Relaxed point defects in Rb2ZnSnO4 (Pca21)

Each is one defect in a periodic cell, named by the atoms that it adds and removes. Nearby atoms may have rearranged, and its site needn't be the most stable one. Unless it was free, the lattice is the bulk crystal's, which may come from another functional.

One Sn vacancy (O64Rb32Sn15Zn16, charge -3, atomic moments summing to 0.8 μB), loosely relaxed in r2SCAN:
127
Lattice="0 -11.634 0 -11.6716 0 0 0 0 -16.8857" pbc="T T T"
O -8.191 -9.72 -16.652
O -8.2 -3.803 -16.653
O -2.303 -7.789 -16.628
O -2.577 -2.072 -16.382
Rb -5.608 -8.917 -15.853
Sn -8.565 -5.547 -15.854
Sn -2.777 -6.076 -15.795
Rb -5.646 -3.055 -15.776
Rb -11.415 -2.771 -15.812
Rb -11.391 -8.833 -15.713
Sn -3.112 -0.277 -15.681
O -5.249 -0.294 -15.489
O -1.223 -11.166 -15.284
O -6.84 -6.314 -15.278
O -1.1 -5.221 -15.226
Rb -8.563 -0.209 -14.916
O -9.779 -5.636 -14.341
O -3.885 -6.339 -14.2
Rb -8.494 -8.295 -13.769
Rb -2.813 -9.146 -13.676
Zn -5.726 -5.928 -13.716
Zn -11.63 -5.825 -13.741
Rb -2.626 -3.197 -13.691
O -3.332 -0.425 -13.672
Zn -5.262 -0.111 -13.561
Zn -0.372 -11.409 -13.541
O -10.424 -10.167 -13.268
O -0.074 -1.716 -13.275
O -6.174 -9.999 -13.178
O -0.506 -7.59 -13.196
O -6.166 -4.092 -13.2
O -6.165 -7.007 -12.129
O -0.138 -4.682 -12.134
O -5.971 -1.114 -12.021
O -1.012 -10.534 -11.893
Sn -11.477 -8.93 -11.888
Rb -8.604 -5.302 -11.791
Sn -11.485 -2.802 -11.683
Sn -5.795 -8.867 -11.614
Rb -2.604 -6.242 -11.576
Sn -5.742 -3.018 -11.629
Rb -8.525 -11.452 -11.503
O -9.772 -8.151 -11.128
O -3.928 -3.557 -11.057
Rb -2.969 -0.434 -11.092
O -3.966 -9.182 -11.01
O -9.675 -2.442 -11.036
O -0.876 -8.309 -10.2
O -1.046 -2.404 -10.187
O -6.972 -9.326 -10.109
O -6.873 -3.437 -10.074
Rb -11.315 -5.956 -9.68
Rb -11.506 -11.525 -9.572
Zn -2.588 -8.994 -9.636
Zn -8.68 -8.469 -9.593
Rb -5.611 -5.904 -9.607
Zn -2.729 -3.24 -9.559
Zn -8.59 -2.686 -9.477
Rb -5.74 -0.07 -9.407
O -8.115 -6.772 -8.706
O -2.163 -4.902 -8.686
O -8.192 -0.934 -8.665
O -2.261 -10.651 -8.542
O -3.423 -7.831 -8.234
O -3.484 -2.005 -8.204
O -9.317 -9.609 -8.101
O -9.235 -3.792 -8.021
Rb -6.042 -8.691 -7.462
Rb -0.208 -2.984 -7.489
Rb -0.241 -8.725 -7.419
Sn -3.011 -6.116 -7.401
Rb -6.079 -2.941 -7.365
Sn -8.961 -11.37 -7.324
Sn -8.858 -5.585 -7.343
Sn -3.074 -0.298 -7.316
O -4.801 -11.158 -6.762
O -10.588 -6.317 -6.766
O -4.74 -5.346 -6.848
O -10.677 -0.519 -6.774
O -1.936 -6.383 -5.782
O -7.72 -5.375 -5.761
O -7.821 -11.183 -5.74
O -1.987 -0.589 -5.712
Rb -3.09 -9.126 -5.39
Rb -8.932 -8.385 -5.346
Zn -0.11 -5.852 -5.279
Zn -5.862 -5.829 -5.298
Rb -3.07 -3.341 -5.326
Rb -9.03 -2.555 -5.333
Zn -5.963 -11.615 -5.247
Zn -0.151 -0.08 -5.237
O -11.396 -9.838 -4.816
O -5.519 -7.703 -4.843
O -11.558 -3.958 -4.84
O -5.539 -1.849 -4.822
O -11.418 -6.878 -3.657
O -5.445 -4.777 -3.707
O -5.606 -10.599 -3.621
O -11.456 -1.095 -3.601
Sn -0.126 -8.757 -3.218
Sn -5.935 -8.713 -3.199
Sn -0.18 -2.967 -3.16
Sn -5.943 -2.934 -3.23
Rb -8.926 -5.536 -3.114
Rb -9.031 -11.306 -3.034
Rb -3.015 -6.164 -3.024
Rb -3.174 -0.359 -3.018
O -2.007 -9.057 -2.764
O -7.809 -8.33 -2.761
O -7.847 -2.717 -2.815
O -2.045 -3.269 -2.627
O -10.648 -9.192 -1.698
O -4.777 -8.197 -1.705
O -10.646 -3.564 -1.737
O -4.875 -2.441 -1.674
Zn -8.948 -2.656 -1.177
Zn -3.051 -9.01 -1.078
Zn -8.859 -8.534 -1.077
Rb -6.053 -5.804 -1.113
Rb -0.335 -11.605 -0.958
Zn -3.136 -3.139 -0.986
Rb -6.298 -0.038 -1.02
Rb -0.096 -5.995 -0.95
O -9.406 -0.959 -0.492
O -3.349 -10.788 -0.448
O -9.164 -6.703 -0.444
O -3.563 -4.951 -0.31

One interstitial O atom (O65Rb32Sn16Zn16, charge -2), loosely relaxed in r2SCAN:
129
Lattice="0 -11.634 0 -11.6716 0 0 0 0 -16.8857" pbc="T T T"
O -2.25 -1.78 -16.85
O -2.248 -7.59 -16.841
O -8.346 -9.462 -16.441
O -8.422 -3.7 -16.326
Sn -8.601 -11.311 -15.854
Rb -5.691 -8.653 -15.869
Sn -8.684 -5.605 -15.878
Sn -2.793 -5.987 -15.834
Rb -5.685 -2.91 -15.844
Sn -2.805 -0.233 -15.787
Rb -11.478 -8.691 -15.692
Rb -11.403 -2.813 -15.636
O -6.842 -0.368 -15.327
O -1.197 -5.11 -15.177
O -1.145 -11.048 -15.134
O -6.995 -6.241 -15.103
O -10.186 -6.369 -14.949
O -4.004 -6.514 -14.379
O -9.776 -11.299 -14.292
O -3.963 -0.65 -14.263
Rb -2.823 -9.079 -13.803
Zn -11.623 -11.603 -13.653
Rb -8.607 -8.379 -13.727
Zn -5.719 -5.854 -13.704
Rb -8.431 -2.347 -13.703
Zn -5.745 -0.02 -13.745
Zn -11.615 -5.583 -13.616
Rb -2.831 -3.318 -13.629
O -6.057 -9.774 -13.3
O -10.327 -4.083 -13.207
O -5.915 -3.974 -13.223
O -0.533 -7.523 -13.145
O -0.577 -1.693 -13.114
O -6.242 -1.028 -12.136
O -0.082 -10.471 -12.048
O -6.013 -6.88 -12.043
O -0.928 -4.719 -12.011
Sn -11.48 -3.052 -11.852
Sn -5.735 -8.778 -11.645
Sn -11.628 -8.568 -11.604
Rb -2.928 -6.31 -11.576
Rb -8.544 -5.482 -11.636
Sn -5.765 -2.864 -11.616
Rb -2.613 -0.379 -11.594
Rb -8.705 -11.254 -11.545
O -3.912 -9.232 -11.073
O -9.781 -8.081 -11.093
O -9.822 -2.176 -11.044
O -3.943 -2.926 -10.943
O -6.961 -9.273 -10.193
O -6.975 -3.457 -10.189
O -0.854 -2.576 -10.121
O -1.085 -8.21 -10.033
Zn -8.658 -8.456 -9.557
Rb -11.594 -5.654 -9.58
Zn -2.582 -3.2 -9.574
Zn -8.686 -2.631 -9.584
Rb -11.445 -0.142 -9.573
Rb -5.565 -0.015 -9.604
Zn -2.77 -9.049 -9.495
Rb -5.667 -5.802 -9.495
O -2.548 -5.069 -8.907
O -2.349 -10.851 -8.836
O -8.091 -6.828 -8.617
O -8.037 -1.01 -8.598
O -9.367 -9.698 -8.224
O -9.361 -3.858 -8.197
O -3.42 -7.989 -7.976
O -3.141 -2.198 -7.912
Rb -5.944 -2.861 -7.52
Sn -8.86 -11.379 -7.358
Rb -6.075 -8.776 -7.441
Rb -0.243 -8.82 -7.38
Sn -3.102 -6.143 -7.379
Sn -8.921 -5.57 -7.37
Rb -0.224 -2.928 -7.357
Sn -3.002 -0.327 -7.361
O -4.786 -11.276 -6.892
O -4.814 -5.368 -6.803
O -10.617 -6.354 -6.737
O -10.544 -0.523 -6.685
O -7.712 -11.012 -5.805
O -1.97 -6.172 -5.779
O -7.774 -5.266 -5.806
O -1.928 -0.221 -5.726
Rb -8.884 -8.355 -5.374
Rb -8.854 -2.56 -5.413
Zn -5.897 -11.613 -5.316
Rb -3.125 -9.144 -5.294
Zn -5.949 -5.779 -5.275
Zn -0.115 -5.841 -5.251
Rb -3.166 -3.365 -5.287
Zn -0.059 -0.005 -5.212
O -5.673 -7.671 -4.861
O -5.713 -1.877 -4.864
O -11.318 -3.986 -4.755
O -11.259 -9.788 -4.715
O -5.354 -10.584 -3.74
O -5.507 -4.755 -3.657
O -11.591 -6.837 -3.568
O -11.542 -1.062 -3.566
Sn -5.927 -8.765 -3.257
Rb -9.011 -5.41 -3.251
Rb -8.982 -11.349 -3.184
Sn -5.971 -2.898 -3.209
Sn -0.118 -8.741 -3.135
Sn -0.131 -2.964 -3.14
Rb -2.972 -6.148 -2.982
Rb -2.959 -0.359 -3.018
O -7.814 -8.743 -2.754
O -1.953 -9.269 -2.666
O -1.998 -3.394 -2.704
O -7.847 -2.675 -2.671
O -4.796 -8.197 -1.756
O -4.809 -2.321 -1.739
O -10.653 -9.104 -1.583
O -10.661 -3.395 -1.612
Rb -6.032 -11.525 -1.131
Zn -3.069 -8.941 -1.085
Zn -8.862 -8.413 -1.122
Rb -6.04 -5.78 -1.086
Zn -3.087 -3.118 -1.097
Rb -0.102 -11.621 -0.952
Zn -8.922 -2.675 -1.025
O -8.759 -6.51 -0.757
Rb -11.601 -5.918 -0.81
O -9.158 -0.793 -0.483
O -3.671 -4.737 -0.193
O -3.627 -10.535 -0.095

One interstitial O atom (O65Rb32Sn16Zn16, charge -1, atomic moments summing to 0.9 μB), loosely relaxed in r2SCAN:
129
Lattice="0 -11.634 0 -11.6716 0 0 0 0 -16.8857" pbc="T T T"
O -2.238 -7.598 -16.823
O -2.256 -1.793 -16.82
O -8.359 -9.465 -16.421
O -8.482 -3.694 -16.288
Rb -5.689 -8.651 -15.875
Sn -8.681 -5.61 -15.884
Rb -5.701 -2.915 -15.866
Sn -8.61 -11.32 -15.845
Sn -2.798 -5.994 -15.834
Sn -2.81 -0.226 -15.79
Rb -11.468 -8.706 -15.711
Rb -11.439 -2.792 -15.696
O -6.859 -0.395 -15.312
O -1.197 -5.121 -15.151
O -1.144 -11.052 -15.136
O -7.01 -6.252 -15.09
O -10.179 -6.349 -14.907
O -3.996 -6.5 -14.363
O -9.766 -11.334 -14.267
O -3.957 -0.633 -14.256
Rb -2.815 -9.074 -13.825
Zn -11.623 -11.576 -13.667
Rb -8.584 -8.41 -13.715
Zn -5.72 -5.85 -13.703
Zn -11.591 -5.658 -13.674
Rb -2.855 -3.28 -13.701
Rb -8.431 -2.369 -13.708
Zn -5.748 -0.02 -13.746
O -6.047 -9.773 -13.3
O -5.936 -3.969 -13.237
O -0.525 -7.508 -13.128
O -10.4 -4.132 -13.146
O -0.558 -1.692 -13.117
O -0.784 -4.729 -12.105
O -6.248 -1.036 -12.14
O -0.098 -10.475 -12.044
O -5.997 -6.87 -12.04
Sn -11.477 -2.954 -11.795
Sn -5.734 -8.772 -11.647
Sn -11.623 -8.578 -11.589
Rb -2.912 -6.294 -11.595
Sn -5.755 -2.866 -11.629
Rb -2.647 -0.343 -11.61
Rb -8.685 -11.237 -11.535
Rb -8.497 -5.522 -11.547
O -3.898 -9.192 -11.091
O -9.781 -8.076 -11.1
O -9.79 -2.189 -11.058
O -3.907 -2.951 -11.007
O -6.954 -9.262 -10.193
O -6.949 -3.454 -10.188
O -0.881 -2.668 -10.122
O -1.092 -8.193 -10.038
Zn -8.655 -8.459 -9.557
Zn -8.654 -2.636 -9.569
Rb -11.476 -0.147 -9.551
Rb -5.579 -0.007 -9.604
Zn -2.776 -9.042 -9.493
Rb -5.663 -5.816 -9.48
Rb -11.587 -5.666 -9.527
Zn -2.652 -3.21 -9.543
O -2.368 -10.86 -8.864
O -2.569 -5.089 -8.937
O -8.103 -6.816 -8.639
O -8.047 -1.001 -8.621
O -9.392 -9.717 -8.264
O -9.378 -3.871 -8.23
O -3.413 -7.989 -7.971
O -3.142 -2.192 -7.915
Rb -5.953 -2.849 -7.496
Sn -8.87 -11.379 -7.365
Rb -6.069 -8.775 -7.433
Rb -0.246 -8.82 -7.367
Sn -3.099 -6.142 -7.376
Sn -8.919 -5.568 -7.371
Sn -3.007 -0.315 -7.366
Rb -0.232 -2.941 -7.326
O -4.796 -11.284 -6.896
O -4.807 -5.357 -6.804
O -10.618 -6.351 -6.748
O -10.551 -0.533 -6.703
O -7.717 -11.001 -5.82
O -1.957 -6.143 -5.789
O -7.765 -5.248 -5.816
O -1.922 -0.214 -5.74
Rb -8.887 -8.343 -5.369
Rb -8.859 -2.547 -5.395
Zn -5.906 -11.607 -5.313
Rb -3.128 -9.137 -5.291
Zn -5.944 -5.771 -5.274
Rb -3.175 -3.357 -5.274
Zn -0.102 -5.839 -5.248
Zn -0.051 -0.008 -5.219
O -5.675 -7.663 -4.86
O -5.728 -1.868 -4.853
O -11.248 -9.796 -4.716
O -11.299 -3.991 -4.748
O -5.357 -10.578 -3.742
O -5.504 -4.75 -3.655
O -11.585 -6.84 -3.571
O -11.533 -1.066 -3.574
Sn -5.915 -8.757 -3.254
Rb -9.005 -5.415 -3.258
Rb -8.977 -11.355 -3.18
Sn -5.966 -2.896 -3.199
Sn -0.112 -8.745 -3.141
Sn -0.127 -2.965 -3.144
Rb -2.976 -6.144 -2.999
Rb -2.965 -0.356 -3.037
O -1.948 -9.268 -2.664
O -7.805 -8.735 -2.744
O -1.993 -3.39 -2.699
O -7.842 -2.695 -2.647
O -4.788 -8.191 -1.75
O -4.806 -2.315 -1.729
O -10.651 -9.1 -1.583
O -10.668 -3.398 -1.604
Rb -6.03 -11.519 -1.127
Zn -3.063 -8.936 -1.088
Zn -8.857 -8.43 -1.12
Rb -6.02 -5.784 -1.086
Zn -3.086 -3.111 -1.101
Rb -0.114 -11.606 -0.969
Zn -8.932 -2.673 -1.021
Rb -11.613 -5.922 -0.838
O -8.778 -6.519 -0.743
O -9.18 -0.798 -0.47
O -3.661 -4.726 -0.173
O -3.627 -10.529 -0.094

One interstitial Rb atom (O64Rb33Sn16Zn16, charge +1), loosely relaxed in r2SCAN:
129
Lattice="0 -11.634 0 -11.6716 0 0 0 0 -16.8857" pbc="T T T"
O -2.257 -7.59 -16.823
O -2.309 -1.854 -16.66
O -8.364 -9.249 -16.448
O -8.6 -3.666 -16.175
Sn -8.657 -5.646 -16.149
Sn -8.603 -11.102 -15.905
Rb -5.661 -8.704 -15.851
Rb -5.821 -2.809 -15.948
Rb -11.474 -8.706 -15.766
Sn -2.877 -6.056 -15.777
Rb -11.527 -2.939 -15.755
Sn -2.815 -0.179 -15.786
O -6.994 -6.178 -15.258
O -6.851 -0.156 -15.318
O -1.137 -11.063 -15.092
O -10.13 -6.188 -14.987
O -1.323 -5.213 -14.927
O -9.79 -11.049 -14.331
O -4.043 -6.634 -14.303
O -3.937 -0.475 -14.204
Rb -2.899 -3.134 -13.904
Zn -11.644 -5.954 -13.757
Zn -5.728 -5.869 -13.772
Rb -8.537 -1.78 -13.78
Zn -11.58 -11.562 -13.672
Zn -5.739 -11.564 -13.713
Rb -2.867 -9.133 -13.658
Rb -8.618 -8.339 -13.697
O -5.858 -3.942 -13.361
O -6.007 -9.71 -13.186
Rb -8.552 -4.751 -13.234
O -0.28 -1.829 -13.202
O -0.447 -7.725 -13.098
O -6.457 -6.768 -12.152
O -11.266 -4.848 -12.167
O -6.261 -1.065 -12.182
O -0.076 -10.649 -11.941
Rb -2.629 -6.059 -11.757
Sn -11.417 -2.941 -11.669
Sn -5.714 -2.895 -11.702
Sn -5.834 -8.568 -11.614
Rb -2.614 -0.427 -11.637
Sn -11.569 -8.74 -11.509
Rb -8.726 -11.193 -11.321
O -9.588 -2.393 -11.196
O -3.84 -3.03 -11.14
O -3.975 -8.518 -11.001
O -9.729 -8.289 -10.981
Rb -8.681 -5.801 -10.53
O -6.876 -3.533 -10.25
O -6.926 -9.191 -10.104
O -0.922 -2.731 -10.122
O -1.061 -8.277 -10.011
Rb -5.644 -11.622 -9.643
Zn -8.56 -2.703 -9.565
Zn -2.826 -8.94 -9.475
Rb -5.513 -5.888 -9.538
Zn -2.752 -3.234 -9.536
Zn -8.648 -8.604 -9.351
Rb -0.061 -5.757 -9.366
Rb -11.667 -0.123 -9.338
O -2.664 -10.859 -9.033
O -2.68 -5.122 -9.008
O -8.062 -1.077 -8.627
O -9.356 -4.059 -8.368
O -9.545 -9.927 -8.3
O -8.068 -7.061 -8.245
O -3.117 -2.194 -7.939
O -3.193 -7.991 -7.796
Rb -5.952 -2.86 -7.458
Rb -5.906 -8.779 -7.384
Sn -3.087 -0.296 -7.437
Sn -8.902 -11.501 -7.333
Rb -0.263 -8.77 -7.293
Sn -3.099 -6.084 -7.344
Rb -0.237 -3.054 -7.26
Sn -8.879 -5.585 -7.219
O -4.888 -11.379 -6.922
O -4.846 -5.372 -6.837
O -10.599 -6.329 -6.637
O -10.557 -0.684 -6.649
O -1.923 -0.121 -5.882
O -7.756 -11.067 -5.81
O -1.929 -5.8 -5.816
O -7.692 -5.052 -5.772
Rb -8.846 -8.437 -5.413
Zn -5.934 -11.625 -5.295
Rb -8.808 -2.508 -5.258
Rb -3.116 -9.18 -5.237
Zn -0.101 -5.791 -5.173
Zn -5.911 -5.724 -5.25
Rb -3.186 -3.243 -5.218
Zn -0.083 -0.033 -5.236
O -5.645 -7.609 -4.837
O -5.781 -1.868 -4.802
O -11.247 -9.828 -4.74
O -11.237 -3.962 -4.669
O -5.316 -10.554 -3.792
O -11.64 -6.873 -3.563
O -5.423 -4.722 -3.641
O -0.007 -1.038 -3.554
Sn -5.907 -8.754 -3.274
Rb -9.021 -5.369 -3.348
Rb -9.034 -11.371 -3.183
Sn -0.11 -8.787 -3.16
Rb -2.973 -6.163 -3.075
Sn -5.95 -2.898 -3.149
Sn -0.143 -2.942 -3.094
Rb -2.962 -0.337 -3.045
O -7.803 -8.817 -2.812
O -1.946 -9.278 -2.673
O -1.969 -3.471 -2.599
O -7.802 -2.736 -2.52
O -4.798 -8.214 -1.747
O -4.763 -2.288 -1.711
O -10.651 -9.17 -1.61
O -10.673 -3.313 -1.547
Zn -8.874 -8.439 -1.252
Rb -6.026 -11.488 -1.19
Zn -3.06 -8.928 -1.117
Rb -5.948 -5.807 -1.146
O -8.837 -6.505 -0.978
Zn -3.093 -3.115 -1.045
Rb -0.054 -5.888 -0.921
Zn -8.94 -2.614 -0.946
Rb -0.129 -0.016 -0.931
O -9.139 -0.715 -0.43
O -3.588 -10.56 -0.179
O -3.694 -4.679 -0.016

One interstitial Zn atom (O64Rb32Sn16Zn17, charge +2), loosely relaxed in r2SCAN:
129
Lattice="0 -11.634 0 -11.6716 0 0 0 0 -16.8857" pbc="T T T"
O -8.117 -9.646 -16.657
O -2.305 -7.834 -16.605
O -8.188 -3.78 -16.554
O -2.274 -1.966 -16.61
Sn -8.597 -11.365 -15.837
Rb -11.397 -8.709 -15.846
Rb -5.591 -8.749 -15.815
Sn -2.763 -6.101 -15.819
Sn -8.603 -5.552 -15.829
Rb -11.327 -2.893 -15.849
Sn -2.807 -0.25 -15.827
Rb -5.564 -2.989 -15.744
O -1.124 -11.097 -15.185
O -6.891 -6.297 -15.219
O -1.052 -5.317 -15.246
O -6.926 -0.562 -15.221
O -9.768 -11.028 -14.304
O -3.904 -6.366 -14.25
O -9.752 -5.359 -14.257
O -3.947 -0.555 -14.263
Rb -2.54 -3.236 -13.947
Rb -2.743 -9.072 -13.849
Rb -8.579 -8.356 -13.828
Rb -8.393 -2.591 -13.802
Zn -11.567 -11.556 -13.749
Zn -5.722 -5.91 -13.712
Zn -11.585 -5.811 -13.747
Zn -5.771 -0.131 -13.709
O -0.066 -1.819 -13.252
O -6.261 -9.944 -13.195
O -0.347 -7.646 -13.231
O -6.056 -4.104 -13.018
O -0.267 -10.593 -12.088
O -6.112 -6.978 -12.126
O -0.226 -4.774 -12.101
O -6.051 -1.19 -12.046
Rb -8.623 -11.314 -11.661
Sn -5.777 -8.843 -11.655
Rb -8.571 -5.56 -11.673
Sn -11.349 -2.942 -11.714
Rb -2.765 -0.219 -11.686
Sn -11.606 -8.715 -11.644
Rb -2.805 -6.177 -11.647
Sn -5.422 -2.981 -11.555
O -3.454 -3.072 -11.358
O -3.897 -9.159 -11.176
O -9.722 -8.456 -11.154
O -9.444 -2.774 -11.187
O -1.08 -8.278 -10.096
O -6.88 -9.14 -10.044
O -0.564 -2.504 -10.005
Zn -2.357 -3.04 -9.804
O -5.923 -3.436 -9.676
Zn -2.826 -9.036 -9.56
Rb -5.771 -0.041 -9.551
Rb -11.572 -11.488 -9.493
Zn -8.672 -8.457 -9.525
Rb -5.93 -6.31 -9.454
Rb -11.602 -5.792 -9.528
Zn -9.003 -2.524 -9.383
O -8.576 -6.55 -8.959
O -2.748 -4.902 -8.914
O -8.419 -0.775 -8.874
O -2.508 -10.849 -8.838
Zn -4.423 -3.789 -8.521
O -3.281 -2.205 -8.18
O -3.562 -7.922 -8.097
O -9.181 -9.462 -7.922
O -9.206 -3.6 -7.853
Rb -0.232 -8.718 -7.373
Sn -3.147 -6.155 -7.398
Sn -9.009 -5.502 -7.368
Sn -3.139 -0.364 -7.39
Sn -8.994 -11.319 -7.326
Rb -6.156 -8.905 -7.242
Rb -0.302 -2.92 -7.23
Rb -6.601 -2.501 -7.063
O -4.801 -5.084 -6.973
O -4.919 -11.381 -6.875
O -10.756 -6.193 -6.809
O -10.724 -0.44 -6.799
O -7.798 -11.442 -5.783
O -2.017 -6.225 -5.829
O -7.796 -5.529 -5.842
O -2.007 -0.512 -5.809
Rb -3.073 -9.195 -5.322
Rb -9.034 -8.263 -5.264
Zn -5.934 -5.706 -5.327
Zn -5.922 -11.601 -5.19
Zn -0.163 -5.833 -5.228
Rb -3.107 -3.316 -5.231
Zn -0.178 -0.026 -5.241
Rb -9.202 -2.445 -5.106
O -5.391 -7.527 -4.864
O -11.444 -9.803 -4.824
O -11.497 -3.991 -4.732
O -5.397 -1.758 -4.66
O -5.51 -10.426 -3.726
O -5.558 -4.706 -3.704
O -11.484 -6.901 -3.649
O -11.493 -1.072 -3.623
Sn -0.129 -8.782 -3.182
Sn -5.886 -8.56 -3.248
Rb -8.936 -11.271 -3.062
Rb -3.064 -6.136 -3.059
Rb -8.939 -5.466 -3.098
Sn -5.918 -2.862 -3.128
Sn -0.18 -2.94 -3.113
Rb -3.096 -0.351 -3.047
O -7.759 -8.24 -2.758
O -1.979 -9.195 -2.69
O -7.799 -2.507 -2.699
O -2.036 -3.332 -2.649
O -10.576 -9.234 -1.721
O -4.77 -8.14 -1.695
O -10.609 -3.428 -1.684
O -4.832 -2.411 -1.565
Rb -6.04 -11.545 -1.105
Zn -3.073 -8.965 -1.096
Zn -8.844 -8.461 -1.132
Rb -6.038 -5.738 -1.062
Zn -8.882 -2.645 -1.085
Rb -0.163 -5.873 -1.044
Zn -3.083 -3.153 -1.025
Rb -0.201 0 -1.018
O -9.29 -6.718 -0.355
O -3.555 -10.691 -0.295
O -3.534 -4.897 -0.266
O -9.348 -0.896 -0.336

One interstitial Zn atom (O64Rb32Sn16Zn17, charge +1, atomic moments summing to 0.7 μB), loosely relaxed in r2SCAN:
129
Lattice="0 -11.634 0 -11.6716 0 0 0 0 -16.8857" pbc="T T T"
O -8.114 -9.644 -16.657
O -2.3 -7.832 -16.611
O -8.189 -3.778 -16.554
O -2.266 -1.961 -16.619
Rb -11.326 -2.898 -15.85
Sn -8.597 -11.362 -15.837
Rb -5.591 -8.752 -15.814
Rb -11.396 -8.708 -15.842
Sn -2.76 -6.102 -15.818
Sn -8.6 -5.552 -15.829
Sn -2.804 -0.249 -15.827
Rb -5.564 -2.988 -15.741
O -1.046 -5.32 -15.251
O -1.122 -11.091 -15.191
O -6.885 -6.299 -15.23
O -6.926 -0.562 -15.229
O -9.77 -11.021 -14.307
O -3.904 -6.382 -14.255
O -9.749 -5.359 -14.258
O -3.95 -0.557 -14.269
Rb -2.537 -3.236 -13.953
Rb -2.735 -9.078 -13.839
Rb -8.578 -8.352 -13.82
Rb -8.391 -2.589 -13.796
Zn -11.568 -11.557 -13.749
Zn -5.722 -5.911 -13.713
Zn -11.583 -5.81 -13.744
Zn -5.774 -0.131 -13.707
O -0.066 -1.822 -13.27
O -6.262 -9.939 -13.212
O -0.339 -7.651 -13.242
O -6.055 -4.101 -13.038
O -0.269 -10.589 -12.094
O -6.119 -6.986 -12.137
O -0.228 -4.773 -12.106
O -6.065 -1.188 -12.055
Rb -8.619 -11.313 -11.652
Sn -5.776 -8.851 -11.658
Rb -8.568 -5.552 -11.661
Sn -11.352 -2.936 -11.715
Rb -2.765 -0.219 -11.678
Sn -11.603 -8.71 -11.641
Rb -2.805 -6.174 -11.64
Sn -5.432 -2.983 -11.555
O -3.457 -3.053 -11.38
O -3.893 -9.164 -11.187
O -9.714 -8.459 -11.161
O -9.441 -2.769 -11.201
O -6.882 -9.154 -10.052
O -1.086 -8.271 -10.101
O -0.575 -2.491 -10.012
Zn -2.371 -3.042 -9.807
O -5.935 -3.443 -9.675
Zn -2.835 -9.03 -9.553
Rb -11.569 -11.484 -9.49
Zn -8.67 -8.458 -9.525
Rb -5.923 -6.317 -9.453
Rb -11.61 -5.785 -9.514
Rb -5.761 -0.049 -9.548
Zn -8.99 -2.528 -9.394
O -8.568 -6.552 -8.958
O -2.749 -4.903 -8.937
O -8.412 -0.773 -8.879
O -2.5 -10.844 -8.838
Zn -4.425 -3.798 -8.515
O -3.286 -2.204 -8.173
O -3.583 -7.94 -8.09
O -9.183 -9.46 -7.922
O -9.213 -3.594 -7.858
Rb -0.238 -8.719 -7.374
Sn -3.124 -6.164 -7.398
Sn -9.002 -5.497 -7.368
Sn -3.133 -0.361 -7.386
Sn -8.99 -11.32 -7.328
Rb -6.157 -8.9 -7.249
Rb -0.304 -2.921 -7.237
Rb -6.599 -2.501 -7.061
O -4.797 -5.089 -6.967
O -4.915 -11.364 -6.865
O -10.748 -6.2 -6.801
O -10.722 -0.441 -6.796
O -7.803 -11.446 -5.771
O -2.02 -6.252 -5.789
O -7.799 -5.509 -5.825
O -2.01 -0.499 -5.787
Rb -3.083 -9.188 -5.329
Rb -9.029 -8.257 -5.276
Zn -5.927 -5.703 -5.34
Zn -5.922 -11.597 -5.191
Zn -0.169 -5.84 -5.227
Rb -3.107 -3.323 -5.243
Zn -0.177 -0.026 -5.24
Rb -9.201 -2.446 -5.112
O -5.406 -7.532 -4.858
O -11.421 -9.807 -4.812
O -11.491 -3.995 -4.727
O -5.391 -1.755 -4.654
O -5.525 -10.436 -3.705
O -5.562 -4.714 -3.696
O -11.463 -6.899 -3.636
O -11.487 -1.07 -3.614
Sn -0.125 -8.779 -3.181
Sn -5.893 -8.564 -3.243
Rb -8.94 -11.266 -3.069
Rb -3.072 -6.139 -3.064
Rb -8.935 -5.463 -3.103
Sn -5.917 -2.866 -3.131
Sn -0.179 -2.94 -3.115
Rb -3.101 -0.353 -3.055
O -7.767 -8.237 -2.751
O -1.977 -9.196 -2.688
O -7.797 -2.5 -2.695
O -2.034 -3.338 -2.645
O -10.584 -9.235 -1.707
O -4.776 -8.14 -1.686
O -10.61 -3.429 -1.68
O -4.835 -2.414 -1.561
Rb -6.042 -11.552 -1.105
Zn -3.077 -8.963 -1.1
Zn -8.85 -8.461 -1.131
Rb -6.037 -5.738 -1.063
Zn -8.883 -2.642 -1.087
Rb -0.166 -5.872 -1.047
Zn -3.084 -3.152 -1.027
Rb -0.202 -0.001 -1.023
O -9.296 -6.718 -0.351
O -3.558 -10.689 -0.294
O -3.537 -4.892 -0.256
O -9.35 -0.894 -0.335
